Relaxed point defects in CuLi3Ga2Al2Ge8N16 (P1)

Each is one defect in a periodic cell, named by the atoms that it adds and removes. Nearby atoms may have rearranged, and its site needn't be the most stable one. Unless it was free, the lattice is the bulk crystal's, which may come from another functional.

Cu in place of one N atom (Al4Cu3Ga4Ge16Li6N31, charge +2), loosely relaxed in r2SCAN:
64
Lattice="6.3116 -7.4396 0.0003 -6.3236 0.4203 -7.4243 6.3237 0.4209 -7.4244" pbc="T T T"
Al 1.587 -0.517 -13.665
N 1.709 -2.23 -12.927
Ge 6.313 -5.638 -12.385
N 4.805 -6.685 -12.305
N 7.794 -6.724 -12.24
Ge 3.158 -2.457 -11.799
N 6.275 -4.39 -10.956
N 3.192 -4.114 -10.971
N 3.091 -1.113 -10.501
Ga -1.539 -0.063 -10.549
Ge 1.541 -0.082 -10.547
N 0.034 -1.155 -10.291
Ga 1.582 -4.411 -9.916
Ge 4.722 -4.433 -9.923
Ga 7.906 -4.441 -9.922
N 1.674 -6.222 -9.176
N 7.982 -6.228 -9.201
N 4.63 -6.143 -9.182
Ge 6.302 -2.068 -8.717
Ge -0.003 -2.046 -8.667
Li 3.164 -2.035 -8.704
N 4.826 -3.182 -8.544
N -1.488 -3.149 -8.523
N 1.499 -3.127 -8.477
N 7.812 -3.135 -8.503
Ge 3.175 -6.389 -8.052
Ge 9.434 -6.376 -8.051
Cu 0.006 -6.384 -7.982
Cu 6.316 -6.373 -7.967
N 6.306 -0.881 -7.263
N -0.011 -0.872 -7.213
N -3.148 -0.597 -7.209
N 3.15 -0.59 -7.221
Al -1.622 -3.974 -6.868
N 3.153 -4.987 -6.81
N 9.451 -4.97 -6.82
Ge 1.61 -3.964 -6.838
Al 4.74 -3.976 -6.844
Ge 7.891 -3.953 -6.823
N -0.002 -4.932 -6.481
N 6.325 -4.95 -6.514
Ge 4.715 -0.933 -6.25
Ge -1.585 -0.906 -6.231
Al 1.581 -0.911 -6.23
N 4.608 -2.646 -5.533
N -1.611 -2.622 -5.417
N 1.618 -2.639 -5.416
Li 3.125 -5.966 -5.014
Li 9.493 -5.957 -5.021
Li -0.013 -3.64 -5.031
N 4.844 -7.071 -4.86
Ge 6.32 -5.938 -4.945
N 7.789 -7.087 -4.826
Ge 3.174 -2.874 -4.381
Li 6.316 -2.923 -4.422
Cu -0.012 -1.938 -3.681
N 6.279 -4.765 -3.507
N 3.2 -4.528 -3.544
N 3.17 -1.527 -3.084
Ge 1.715 -0.406 -3.145
Ga -1.76 -0.349 -3.121
Ge 4.729 -4.809 -2.488
N 4.622 -6.53 -1.719
Li 3.158 -2.455 -1.283

Cu in place of one N atom (Al4Cu3Ga4Ge16Li6N31, charge -2), loosely relaxed in r2SCAN:
64
Lattice="6.3116 -7.4396 0.0003 -6.3236 0.4203 -7.4243 6.3237 0.4209 -7.4244" pbc="T T T"
Al 1.534 -0.552 -13.742
N 1.681 -2.254 -12.971
Ge 6.296 -5.605 -12.414
N 4.789 -6.691 -12.291
N 1.439 0.694 -12.304
Ge 3.164 -2.443 -11.865
N 6.28 -4.412 -10.977
N 3.207 -4.095 -11.008
N 3.099 -1.084 -10.616
Ga -1.606 -0.131 -10.567
Ge 1.557 -0.111 -10.615
N 0.049 -1.164 -10.317
Ga 7.936 -4.516 -9.953
Ga 1.584 -4.387 -9.96
Ge 4.727 -4.467 -9.94
N 7.967 -6.301 -9.227
N 4.614 -6.188 -9.219
N 1.649 -6.127 -9.199
Ge 5.8 -1.727 -8.966
Li 3.171 -2.032 -8.775
Ge 0.036 -2.056 -8.696
Li -2.885 -2.111 -8.581
N 4.8 -3.288 -8.542
N 8.176 -3.321 -8.531
N -1.367 -3.235 -8.527
N 1.539 -3.118 -8.503
Ge 3.117 -6.399 -8.123
Ge 9.429 -6.378 -8.053
Cu 6.307 -6.394 -8.004
N 6.242 -0.889 -7.256
N -3.179 -0.614 -7.264
N 3.145 -0.619 -7.251
N -0.009 -0.895 -7.232
Al -1.582 -4.032 -6.858
Al 4.745 -4.018 -6.879
Ge 7.933 -3.988 -6.878
N 3.143 -5.029 -6.831
Ge 1.603 -3.983 -6.846
N 9.488 -5.054 -6.73
N 6.336 -4.961 -6.569
N 0.017 -4.973 -6.522
Ge -1.605 -0.91 -6.251
Al 1.587 -0.926 -6.217
Ge 4.7 -0.937 -6.238
N 4.646 -2.679 -5.585
N -1.671 -2.653 -5.547
N 1.704 -2.672 -5.511
Li 3.108 -6.034 -5.084
Ge 6.293 -5.98 -5.017
Li 9.454 -6.007 -4.973
N 4.766 -7.051 -4.947
N 7.802 -7.065 -4.893
Li 0.033 -3.022 -4.463
Li 6.314 -2.936 -4.459
Ge 3.219 -2.927 -4.418
N 3.208 -4.633 -3.658
N 6.266 -4.769 -3.57
Ga -1.527 -0.436 -3.074
Ge 0.979 -0.296 -3.14
N 3.337 -1.774 -3.028
Ge 4.706 -4.827 -2.533
Cu 1.583 -2.237 -2.265
N 4.554 -6.478 -1.722
Cu 6.295 -6.837 -0.603

Cu in place of one N atom (Al4Cu3Ga4Ge16Li6N31, charge -4), loosely relaxed in r2SCAN:
64
Lattice="6.3116 -7.4396 0.0003 -6.3236 0.4203 -7.4243 6.3237 0.4209 -7.4244" pbc="T T T"
Al 1.616 -0.574 -13.633
N 1.746 -2.255 -12.8
Ge 6.305 -5.633 -12.449
N 4.786 -6.668 -12.335
N 7.799 -6.711 -12.286
Ge 3.332 -2.381 -11.735
N 6.281 -4.49 -10.992
N 3.228 -4.082 -10.97
Ga -1.555 0.017 -10.562
Ge 1.518 -0.007 -10.567
N 3.015 -1.017 -10.502
N 0.013 -1.091 -10.306
Ga 1.598 -4.454 -9.985
Ge 4.77 -4.31 -9.9
Ga 7.853 -4.288 -9.893
N 1.677 -6.206 -9.215
N 7.972 -6.161 -9.21
N 4.638 -6.086 -9.188
Ge 0.003 -2.032 -8.714
Li 3.227 -2.031 -8.744
N -1.481 -3.144 -8.609
N 1.498 -3.129 -8.575
Ge 6.317 -2.086 -8.616
N 4.797 -3.276 -8.353
N 7.861 -3.213 -8.293
Ge 3.144 -6.385 -8.104
Ge 9.446 -6.389 -8.083
Cu 6.315 -6.319 -7.98
N -0.001 -0.855 -7.258
N -3.171 -0.603 -7.261
N 3.155 -0.625 -7.26
N 6.313 -0.9 -7.093
Al -1.625 -4.005 -6.967
Ge 1.638 -3.967 -6.919
N 3.129 -5.053 -6.783
N 9.51 -5.052 -6.782
Al 4.727 -4.056 -6.729
Ge 7.951 -4.012 -6.674
N 6.345 -4.972 -6.454
N 0.005 -4.893 -6.517
Ge -1.595 -0.894 -6.259
Ge 4.697 -0.982 -6.212
Al 1.581 -0.89 -6.231
N -1.762 -2.656 -5.724
N 1.714 -2.653 -5.618
N 4.6 -2.691 -5.449
N 4.732 -6.987 -4.975
Li 3.089 -5.953 -5.001
Li 9.514 -5.94 -4.994
Li -0.036 -3.392 -4.97
N 7.888 -7.014 -4.908
Ge 6.327 -6.043 -4.942
Li 6.327 -2.915 -4.386
Ge 3.077 -2.824 -4.346
N 6.273 -4.789 -3.55
N 3.158 -4.51 -3.556
Cu -0.057 -2.069 -3.253
Ge 1.505 -0.589 -3.171
N 3.237 -1.458 -3.111
Ga -1.57 -0.499 -3.122
Ge 4.709 -4.834 -2.548
N 4.604 -6.502 -1.736
Li 3.107 -2.44 -1.315
Cu 6.324 -6.876 -0.597

Cu in place of one N atom (Al4Cu3Ga4Ge16Li6N31, charge +1, atomic moments summing to 0.8 μB), loosely relaxed in r2SCAN:
64
Lattice="6.3116 -7.4396 0.0003 -6.3236 0.4203 -7.4243 6.3237 0.4209 -7.4244" pbc="T T T"
Al 1.582 -0.527 -13.675
N 1.715 -2.235 -12.921
Ge 6.315 -5.644 -12.389
N 4.807 -6.686 -12.309
N 7.797 -6.73 -12.246
Ge 3.171 -2.448 -11.798
N 3.205 -4.102 -10.971
N 6.272 -4.415 -10.95
Ga -1.557 -0.066 -10.553
N 3.103 -1.099 -10.507
Ge 1.549 -0.079 -10.549
N 0.038 -1.148 -10.291
Ga 1.59 -4.412 -9.92
Ge 4.718 -4.445 -9.904
Ga 7.9 -4.435 -9.909
N 1.685 -6.202 -9.187
N 4.634 -6.159 -9.176
N 7.992 -6.23 -9.2
Ge 6.227 -2.095 -8.73
Ge 0 -2.04 -8.668
Li 3.166 -2.045 -8.71
N 4.774 -3.244 -8.492
N -1.489 -3.14 -8.533
N 1.496 -3.127 -8.48
N 7.782 -3.136 -8.494
Ge 3.16 -6.395 -8.063
Ge 9.45 -6.378 -8.053
Cu 0.02 -6.405 -7.976
Cu 6.321 -6.368 -7.967
N 6.298 -0.904 -7.25
N -0.005 -0.869 -7.212
N -3.147 -0.603 -7.21
N 3.16 -0.6 -7.236
Al -1.616 -3.964 -6.876
N 3.138 -5.018 -6.784
N 9.463 -4.96 -6.835
Ge 1.614 -3.965 -6.839
Al 4.721 -4.003 -6.811
Ge 7.888 -3.954 -6.825
N -0.003 -4.926 -6.478
N 6.32 -4.944 -6.514
Ge -1.581 -0.896 -6.227
Al 1.591 -0.889 -6.224
Ge 4.718 -0.943 -6.246
N 4.602 -2.654 -5.517
N -1.611 -2.618 -5.433
N 1.626 -2.638 -5.433
Li 3.129 -5.976 -4.998
Ge 6.347 -5.941 -4.957
Li 9.522 -5.923 -5.033
Li -0.01 -3.632 -5.013
N 4.85 -7.056 -4.863
N 7.868 -6.995 -4.892
Ge 3.162 -2.859 -4.367
Li 6.318 -2.923 -4.42
Cu -0.032 -1.953 -3.621
N 6.283 -4.764 -3.513
N 3.194 -4.522 -3.536
Ge 1.64 -0.396 -3.195
N 3.153 -1.503 -3.094
Ga -1.704 -0.365 -3.111
Ge 4.734 -4.809 -2.495
N 4.634 -6.526 -1.72
Li 3.131 -2.447 -1.299

Cu in place of one N atom (Al4Cu3Ga4Ge16Li6N31, charge -1, atomic moments summing to 0.7 μB), loosely relaxed in r2SCAN:
64
Lattice="6.3116 -7.4396 0.0003 -6.3236 0.4203 -7.4243 6.3237 0.4209 -7.4244" pbc="T T T"
Al 1.533 -0.551 -13.744
N 1.665 -2.261 -12.976
Ge 6.296 -5.594 -12.423
N 4.793 -6.678 -12.29
N 7.748 -6.74 -12.303
Ge 3.143 -2.464 -11.871
N 6.287 -4.405 -10.979
N 3.211 -4.106 -11.005
N 3.04 -1.121 -10.611
Ga -1.589 -0.091 -10.561
Ge 1.52 -0.124 -10.624
N 0.004 -1.178 -10.314
Ga 7.938 -4.546 -9.959
Ga 1.597 -4.404 -9.954
Ge 4.737 -4.447 -9.936
N 7.972 -6.32 -9.234
N 1.707 -6.162 -9.215
N 4.637 -6.166 -9.201
Ge 5.746 -1.672 -8.96
Li 3.131 -2.046 -8.771
Ge 0.024 -2.062 -8.687
Li -2.927 -2.051 -8.596
N 8.192 -3.372 -8.511
N -1.412 -3.201 -8.545
N 4.78 -3.25 -8.54
N 1.518 -3.137 -8.503
Ge 3.156 -6.382 -8.088
Ge 9.439 -6.383 -8.066
Cu 6.324 -6.392 -7.987
N 6.239 -0.864 -7.268
N 3.158 -0.622 -7.266
N -0.018 -0.893 -7.23
N -3.157 -0.593 -7.227
Al -1.598 -4.026 -6.874
Al 4.745 -3.99 -6.867
Ge 7.921 -4.017 -6.856
N 3.154 -5.015 -6.804
Ge 1.598 -3.986 -6.846
N 9.49 -5.066 -6.741
N 0.01 -4.969 -6.539
N 6.313 -4.976 -6.54
Al 1.59 -0.917 -6.254
Ge -1.593 -0.933 -6.22
Ge 4.703 -0.918 -6.235
N 4.641 -2.653 -5.557
N -1.685 -2.672 -5.544
N 1.684 -2.657 -5.528
Li 3.138 -6.039 -5.044
Ge 6.31 -5.993 -4.982
Li 9.488 -5.982 -4.985
N 7.838 -7.046 -4.92
N 4.833 -7.127 -4.842
Li 0.004 -3.062 -4.531
Li 6.311 -2.949 -4.453
Ge 3.182 -2.886 -4.441
N 6.283 -4.785 -3.554
N 3.217 -4.564 -3.641
Ge 1.416 -0.403 -3.197
N 3.145 -1.552 -3.137
Ga -1.614 -0.5 -3.034
Ge 4.718 -4.818 -2.536
Cu 1.468 -2.399 -2.245
N 4.569 -6.482 -1.75
Cu 6.327 -6.813 -0.656

Cu in place of one N atom (Al4Cu3Ga4Ge16Li6N31, charge -3, atomic moments summing to 0.6 μB), loosely relaxed in r2SCAN:
64
Lattice="6.3116 -7.4396 0.0003 -6.3236 0.4203 -7.4243 6.3237 0.4209 -7.4244" pbc="T T T"
Al 1.536 -0.552 -13.738
N 1.686 -2.256 -12.959
Ge 6.287 -5.614 -12.417
N 4.775 -6.687 -12.28
N 7.753 -6.741 -12.303
Ge 3.179 -2.439 -11.864
N 6.28 -4.421 -10.985
N 3.212 -4.091 -11.012
N 3.09 -1.083 -10.618
Ga -1.612 -0.122 -10.558
Ge 1.554 -0.103 -10.615
N 0.044 -1.157 -10.319
Ga 7.934 -4.501 -9.96
Ga 1.59 -4.383 -9.966
Ge 4.737 -4.451 -9.94
N 7.967 -6.295 -9.228
N 4.618 -6.178 -9.213
N 1.649 -6.11 -9.2
Ge 5.817 -1.689 -8.983
Li 3.188 -2.025 -8.775
Ge 0.038 -2.053 -8.699
Li -2.892 -2.117 -8.577
N 4.817 -3.278 -8.538
N 8.182 -3.333 -8.522
N -1.364 -3.24 -8.533
N 1.546 -3.107 -8.512
Ge 3.109 -6.394 -8.126
Ge 9.435 -6.386 -8.06
Cu 6.31 -6.386 -8.005
N -3.179 -0.613 -7.265
N -0.006 -0.891 -7.237
N 6.24 -0.886 -7.213
N 3.136 -0.622 -7.243
Al -1.582 -4.038 -6.866
Ge 1.606 -3.981 -6.857
Al 4.748 -4.014 -6.879
Ge 7.938 -3.989 -6.87
N 3.148 -5.025 -6.829
N 9.492 -5.062 -6.731
N 6.339 -4.959 -6.562
N 0.017 -4.97 -6.521
Ge -1.603 -0.905 -6.254
Al 1.58 -0.925 -6.206
Ge 4.695 -0.943 -6.225
N -1.678 -2.657 -5.573
N 4.632 -2.69 -5.575
N 1.697 -2.675 -5.519
Li 3.104 -6.028 -5.087
N 4.755 -7.036 -4.962
Ge 6.295 -5.987 -5.01
Li 9.449 -6.005 -4.97
N 7.802 -7.066 -4.883
Li 0.018 -3.018 -4.468
Li 6.309 -2.93 -4.458
Ge 3.2 -2.932 -4.41
N 3.21 -4.642 -3.66
N 6.269 -4.762 -3.574
Ga -1.506 -0.481 -3.094
Ge 0.947 -0.332 -3.119
N 3.355 -1.789 -3.021
Ge 4.708 -4.839 -2.539
Cu 1.583 -2.257 -2.283
N 4.556 -6.495 -1.736
Cu 6.296 -6.834 -0.592

Cu in place of one Ga atom (Al4Cu3Ga3Ge16Li6N32, charge -2), loosely relaxed in r2SCAN:
64
Lattice="6.3116 -7.4396 0.0003 -6.3236 0.4203 -7.4243 6.3237 0.4209 -7.4244" pbc="T T T"
Al 1.575 -0.498 -13.666
N 1.689 -2.237 -12.949
N 4.768 -6.625 -12.384
Ge 6.264 -5.606 -12.388
N 7.773 -6.708 -12.25
Ge 3.164 -2.455 -11.835
N 6.268 -4.356 -10.984
N 3.192 -4.109 -10.992
N 3.146 -1.098 -10.561
Ge 1.541 -0.114 -10.573
Cu -1.539 -0.078 -10.513
N 0.13 -1.245 -10.338
Ga 7.9 -4.448 -9.965
Ga 1.58 -4.451 -9.936
Ge 4.73 -4.456 -9.926
N 1.673 -6.247 -9.23
N 7.997 -6.235 -9.233
N 4.668 -6.087 -9.104
Ge 0.008 -2.062 -8.731
Li 3.152 -2.052 -8.749
Ge 6.318 -2.056 -8.709
N -1.476 -3.19 -8.555
N 4.835 -3.154 -8.566
N 1.498 -3.178 -8.491
N 7.814 -3.155 -8.521
Ge 3.169 -6.381 -8.11
Ge 9.458 -6.397 -8.091
Cu 0.014 -6.382 -7.99
Cu 6.348 -6.408 -7.983
N 3.147 -0.613 -7.264
N -0.017 -0.905 -7.245
N 6.315 -0.895 -7.248
N -3.173 -0.59 -7.234
N 9.461 -4.989 -6.851
Al -1.581 -3.999 -6.868
Al 4.716 -3.987 -6.887
N 3.133 -5.002 -6.816
Ge 1.576 -3.984 -6.821
Ge 7.901 -3.965 -6.849
N 0.002 -4.966 -6.525
N 6.324 -4.949 -6.529
Ge -1.603 -0.93 -6.264
Al 1.578 -0.937 -6.254
Ge 4.725 -0.91 -6.229
N 4.61 -2.66 -5.567
N -1.697 -2.657 -5.549
N 1.673 -2.659 -5.518
Li 3.127 -5.995 -5.04
Ge 6.31 -5.99 -4.986
Li 9.464 -6 -5.01
N 4.812 -7.085 -4.902
N 7.769 -7.128 -4.847
Li -0.01 -2.936 -4.433
Li 6.295 -2.923 -4.437
Ge 3.162 -2.849 -4.398
N 3.203 -4.546 -3.584
N 6.274 -4.802 -3.548
Ga -1.575 -0.482 -3.155
Ge 1.591 -0.528 -3.164
N 3.057 -1.583 -3.096
N 0.012 -1.552 -2.893
Ge 4.722 -4.849 -2.521
N 4.624 -6.565 -1.774
Li 3.185 -2.439 -1.333

Cu in place of one Ga atom (Al4Cu3Ga3Ge16Li6N32, charge -1, atomic moments summing to 0.9 μB), loosely relaxed in r2SCAN:
64
Lattice="6.3116 -7.4396 0.0003 -6.3236 0.4203 -7.4243 6.3237 0.4209 -7.4244" pbc="T T T"
Al 1.572 -0.508 -13.665
N 1.676 -2.251 -12.956
Ge 6.28 -5.596 -12.39
N 7.783 -6.708 -12.251
N 4.798 -6.648 -12.32
Ge 3.159 -2.455 -11.852
N 6.27 -4.359 -10.977
N 3.185 -4.104 -11.004
N 3.149 -1.109 -10.562
Ge 1.566 -0.114 -10.583
Cu -1.452 -0.063 -10.408
N 0.13 -1.25 -10.342
Ge 4.717 -4.405 -9.951
Ga 7.903 -4.448 -9.96
Ga 1.574 -4.447 -9.946
N 1.65 -6.239 -9.229
N 7.989 -6.247 -9.223
N 4.579 -6.064 -9.151
Ge 0.017 -2.08 -8.718
Ge 6.319 -2.053 -8.702
Li 3.159 -2.042 -8.736
N -1.472 -3.191 -8.559
N 4.833 -3.155 -8.562
N 1.507 -3.178 -8.49
N 7.81 -3.157 -8.519
Ge 3.11 -6.376 -8.083
Cu 6.226 -6.398 -8.116
Ge 9.471 -6.4 -8.095
Cu -0.009 -6.385 -7.986
N -0.009 -0.887 -7.255
N 6.311 -0.89 -7.241
N -3.174 -0.593 -7.238
N 3.159 -0.604 -7.243
N 9.462 -4.996 -6.853
Al -1.584 -4 -6.872
Al 4.714 -3.979 -6.877
Ge 7.898 -3.979 -6.856
N 3.132 -4.998 -6.811
Ge 1.578 -3.975 -6.811
N 6.313 -4.999 -6.58
N 0.004 -4.965 -6.525
Ge -1.6 -0.933 -6.266
Al 1.586 -0.942 -6.244
Ge 4.733 -0.91 -6.207
N -1.696 -2.657 -5.555
N 4.623 -2.662 -5.552
N 1.681 -2.656 -5.503
Li 3.134 -5.99 -5.031
Ge 6.309 -5.998 -4.991
Li 9.475 -6.012 -5.015
N 4.813 -7.091 -4.906
N 7.773 -7.128 -4.844
Li -0.007 -2.936 -4.432
Li 6.303 -2.935 -4.442
Ge 3.173 -2.846 -4.386
N 6.273 -4.798 -3.565
N 3.2 -4.538 -3.576
Ga -1.565 -0.491 -3.162
Ge 1.599 -0.523 -3.161
N 3.103 -1.549 -3.091
N 0.03 -1.556 -2.891
Ge 4.725 -4.851 -2.528
N 4.623 -6.568 -1.786
Li 3.18 -2.45 -1.328

Cu in place of one Al atom (Al3Cu3Ga4Ge16Li6N32, charge -2), relaxed in r2SCAN:
64
Lattice="6.3116 -7.4396 0.0003 -6.3236 0.4203 -7.4243 6.3237 0.4209 -7.4244" pbc="T T T"
Al 1.579 -0.516 -13.688
N 1.692 -2.239 -12.945
Ge 6.315 -5.557 -12.419
N 7.774 -6.717 -12.27
N 4.812 -6.627 -12.325
Ge 3.164 -2.474 -11.84
N 6.291 -4.374 -10.984
N 3.184 -4.141 -11.027
N 3.122 -1.112 -10.56
Ga -1.59 -0.082 -10.607
Ge 1.573 -0.086 -10.591
N 0.042 -1.135 -10.304
Ga 1.585 -4.461 -9.951
Ge 4.731 -4.42 -9.939
Ga 7.899 -4.441 -9.938
N 1.662 -6.244 -9.226
N 4.617 -6.156 -9.227
N 8.008 -6.242 -9.238
N 4.776 -3.108 -8.682
Ge 0.004 -2.07 -8.705
Li 3.159 -2.053 -8.717
Ge 6.279 -2.101 -8.693
N -1.483 -3.178 -8.572
N 1.491 -3.156 -8.527
N 7.808 -3.158 -8.499
Ge 3.145 -6.374 -8.08
Ge 9.475 -6.39 -8.094
Cu -0.007 -6.388 -7.989
Cu 6.313 -6.401 -8.013
N 6.304 -0.888 -7.253
N -3.156 -0.62 -7.256
N -0.01 -0.917 -7.236
N 3.16 -0.594 -7.238
N 9.498 -4.983 -6.868
Al -1.585 -3.976 -6.876
Ge 1.601 -3.992 -6.851
N 3.036 -5.09 -6.797
Cu 4.724 -3.955 -6.79
Ge 7.891 -3.997 -6.83
N 6.44 -5.068 -6.554
N -0.019 -4.948 -6.545
Ge -1.6 -0.927 -6.253
Al 1.588 -0.942 -6.237
Ge 4.731 -0.941 -6.227
N -1.689 -2.656 -5.538
N 1.695 -2.673 -5.521
N 4.697 -2.539 -5.362
Li 9.454 -5.991 -5.064
Li 3.161 -5.969 -5.049
Ge 6.328 -5.99 -4.999
N 4.828 -7.1 -4.887
N 7.789 -7.159 -4.818
Li 0.005 -2.942 -4.43
Ge 3.188 -2.873 -4.418
Li 6.331 -2.946 -4.43
N 6.279 -4.798 -3.551
N 3.19 -4.534 -3.559
Ga -1.56 -0.513 -3.155
N 3.11 -1.545 -3.082
Ge 1.569 -0.521 -3.14
N 0.044 -1.569 -2.884
Ge 4.728 -4.858 -2.533
N 4.628 -6.576 -1.792
Li 3.149 -2.482 -1.306

Cu in place of one Al atom (Al3Cu3Ga4Ge16Li6N32, charge -1, atomic moments summing to 0.9 μB), loosely relaxed in r2SCAN:
64
Lattice="6.3116 -7.4396 0.0003 -6.3236 0.4203 -7.4243 6.3237 0.4209 -7.4244" pbc="T T T"
Al 1.578 -0.508 -13.679
N 1.694 -2.23 -12.941
Ge 6.308 -5.574 -12.419
N 4.813 -6.666 -12.331
N 7.776 -6.714 -12.257
Ge 3.167 -2.457 -11.837
N 6.284 -4.383 -10.988
N 3.179 -4.129 -11.027
N 3.121 -1.102 -10.55
Ga -1.59 -0.085 -10.604
Ge 1.567 -0.079 -10.576
N 0.036 -1.131 -10.304
Ge 4.722 -4.407 -9.958
Ga 1.582 -4.448 -9.945
Ga 7.899 -4.447 -9.943
N 1.658 -6.246 -9.239
N 4.6 -6.152 -9.235
N 7.974 -6.241 -9.197
N 4.794 -3.128 -8.662
Ge -0.002 -2.052 -8.698
Li 3.161 -2.058 -8.718
Ge 6.291 -2.097 -8.702
N -1.483 -3.169 -8.563
N 7.815 -3.159 -8.506
N 1.483 -3.146 -8.518
Ge 3.119 -6.378 -8.085
Ge 9.477 -6.394 -8.087
Cu 0.003 -6.392 -8.002
Cu 6.199 -6.264 -8.016
N 6.306 -0.897 -7.253
N -3.159 -0.61 -7.251
N -0.015 -0.859 -7.248
N 3.158 -0.601 -7.238
N 9.509 -4.989 -6.856
Al -1.577 -3.976 -6.871
Ge 1.58 -3.99 -6.85
N 3.04 -5.066 -6.812
Cu 4.809 -4.086 -6.803
Ge 7.947 -3.967 -6.833
N 6.494 -5.056 -6.52
N -0.02 -4.965 -6.545
Ge 4.732 -0.967 -6.243
Ge -1.599 -0.921 -6.25
Al 1.585 -0.946 -6.239
N 1.687 -2.674 -5.523
N -1.685 -2.648 -5.539
N 4.684 -2.625 -5.436
Li 9.466 -5.998 -5.057
Li 3.157 -5.973 -5.05
Ge 6.341 -6.003 -4.958
N 4.829 -7.088 -4.888
N 7.798 -7.159 -4.82
Li 0.001 -2.945 -4.428
Ge 3.18 -2.895 -4.427
Li 6.331 -2.941 -4.427
N 3.19 -4.546 -3.56
N 6.276 -4.79 -3.545
Ga -1.563 -0.504 -3.153
N 3.121 -1.555 -3.109
Ge 1.574 -0.532 -3.148
N 0.042 -1.569 -2.889
Ge 4.726 -4.851 -2.522
N 4.623 -6.572 -1.787
Li 3.155 -2.472 -1.313

Cu in place of one Ge atom (Al4Cu3Ga4Ge15Li6N32, charge -3), loosely relaxed in r2SCAN:
64
Lattice="6.3116 -7.4396 0.0003 -6.3236 0.4203 -7.4243 6.3237 0.4209 -7.4244" pbc="T T T"
Al 1.585 -0.518 -13.683
N 1.688 -2.245 -12.937
Ge 6.31 -5.573 -12.407
N 4.824 -6.668 -12.327
N 7.78 -6.711 -12.265
Ge 3.175 -2.451 -11.832
N 6.28 -4.399 -10.961
N 3.206 -4.103 -10.99
N 3.113 -1.093 -10.56
Ga -1.626 -0.095 -10.579
Ge 1.57 -0.083 -10.576
N 0.053 -1.132 -10.313
Ga 1.574 -4.505 -9.929
Ge 4.726 -4.44 -9.924
Ga 7.912 -4.439 -9.939
N 4.614 -6.158 -9.203
N 7.991 -6.239 -9.212
N 1.603 -6.156 -9.076
Li 3.178 -2.057 -8.757
Ge 0.003 -2.063 -8.708
Ge 6.294 -2.064 -8.743
N -1.47 -3.193 -8.562
N 4.819 -3.223 -8.524
N 7.804 -3.161 -8.499
N 1.504 -3.132 -8.517
Ge 3.094 -6.374 -8.103
Ge 9.476 -6.398 -8.086
Cu 6.295 -6.377 -7.992
N 3.176 -0.624 -7.273
N -0.014 -0.899 -7.247
N 6.316 -0.918 -7.238
N -3.158 -0.59 -7.223
N 9.478 -4.981 -6.86
Al -1.583 -3.982 -6.876
N 3.161 -5.007 -6.785
Ge 1.61 -3.971 -6.849
Al 4.728 -3.996 -6.843
Ge 7.886 -3.987 -6.837
N 0.003 -4.938 -6.512
N 6.307 -4.948 -6.534
Ge 4.731 -0.939 -6.257
Ge -1.59 -0.912 -6.244
Al 1.587 -0.907 -6.208
N -1.702 -2.654 -5.56
N 4.638 -2.657 -5.553
N 1.704 -2.665 -5.53
N 7.848 -7.022 -4.987
Li 3.156 -6.004 -5.03
Ge 6.374 -6.027 -4.974
Li 9.46 -5.995 -5.01
N 4.823 -7.085 -4.881
Li 0.008 -2.935 -4.43
Li 6.308 -2.933 -4.431
Ge 3.176 -2.843 -4.373
N 6.275 -4.769 -3.563
N 3.187 -4.569 -3.586
N 3.233 -1.623 -3.065
Ga -1.506 -0.521 -3.138
Cu 1.532 -0.495 -3.146
N -0.11 -1.718 -2.922
Ge 4.728 -4.855 -2.539
N 4.617 -6.565 -1.785
Li 3.134 -2.437 -1.325
Cu 6.274 -6.833 -0.538

Cu in place of one Ge atom (Al4Cu3Ga4Ge15Li6N32, charge -2, atomic moments summing to 0.9 μB), loosely relaxed in r2SCAN:
64
Lattice="6.3116 -7.4396 0.0003 -6.3236 0.4203 -7.4243 6.3237 0.4209 -7.4244" pbc="T T T"
Al 1.584 -0.519 -13.687
N 1.688 -2.245 -12.946
Ge 6.31 -5.577 -12.413
N 4.82 -6.666 -12.329
N 7.777 -6.714 -12.27
Ge 3.177 -2.452 -11.846
N 6.282 -4.39 -10.979
N 3.214 -4.1 -11.002
N 3.104 -1.105 -10.56
Ga -1.629 -0.092 -10.579
Ge 1.56 -0.088 -10.585
N 0.039 -1.135 -10.313
Ga 1.59 -4.447 -9.951
Ge 4.733 -4.436 -9.936
Ga 7.912 -4.441 -9.948
N 4.643 -6.151 -9.205
N 7.994 -6.239 -9.226
N 1.704 -6.129 -9.135
Ge 0 -2.059 -8.702
Ge 6.288 -2.082 -8.732
Li 3.169 -2.049 -8.744
N -1.471 -3.191 -8.561
N 4.815 -3.22 -8.526
N 7.802 -3.162 -8.505
N 1.503 -3.13 -8.512
Ge 3.158 -6.365 -8.081
Ge 9.467 -6.4 -8.094
Cu 6.318 -6.379 -7.986
N 3.164 -0.612 -7.254
N -0.012 -0.891 -7.243
N 6.306 -0.903 -7.249
N -3.154 -0.587 -7.229
N 9.474 -4.991 -6.86
Al -1.583 -3.992 -6.882
N 3.161 -4.997 -6.786
Ge 1.606 -3.966 -6.843
Al 4.731 -3.988 -6.834
Ge 7.891 -3.988 -6.841
N 0.013 -4.985 -6.561
N 6.312 -4.951 -6.531
Ge -1.587 -0.918 -6.242
Al 1.577 -0.903 -6.188
Ge 4.723 -0.94 -6.25
N -1.693 -2.661 -5.566
N 1.689 -2.667 -5.518
N 4.63 -2.651 -5.535
Li 3.149 -5.995 -5.026
Ge 6.362 -6.022 -4.973
Li 9.443 -6.013 -5.009
N 4.812 -7.083 -4.883
N 7.809 -7.069 -4.891
Li -0.002 -2.947 -4.442
Li 6.309 -2.935 -4.431
Ge 3.161 -2.837 -4.365
N 6.276 -4.773 -3.558
N 3.192 -4.557 -3.581
Ga -1.544 -0.524 -3.153
N 3.186 -1.588 -3.059
Cu 1.446 -0.522 -2.993
N -0.113 -1.724 -2.93
Ge 4.73 -4.853 -2.535
N 4.627 -6.572 -1.78
Li 3.144 -2.446 -1.317
Cu 6.387 -6.837 -0.666
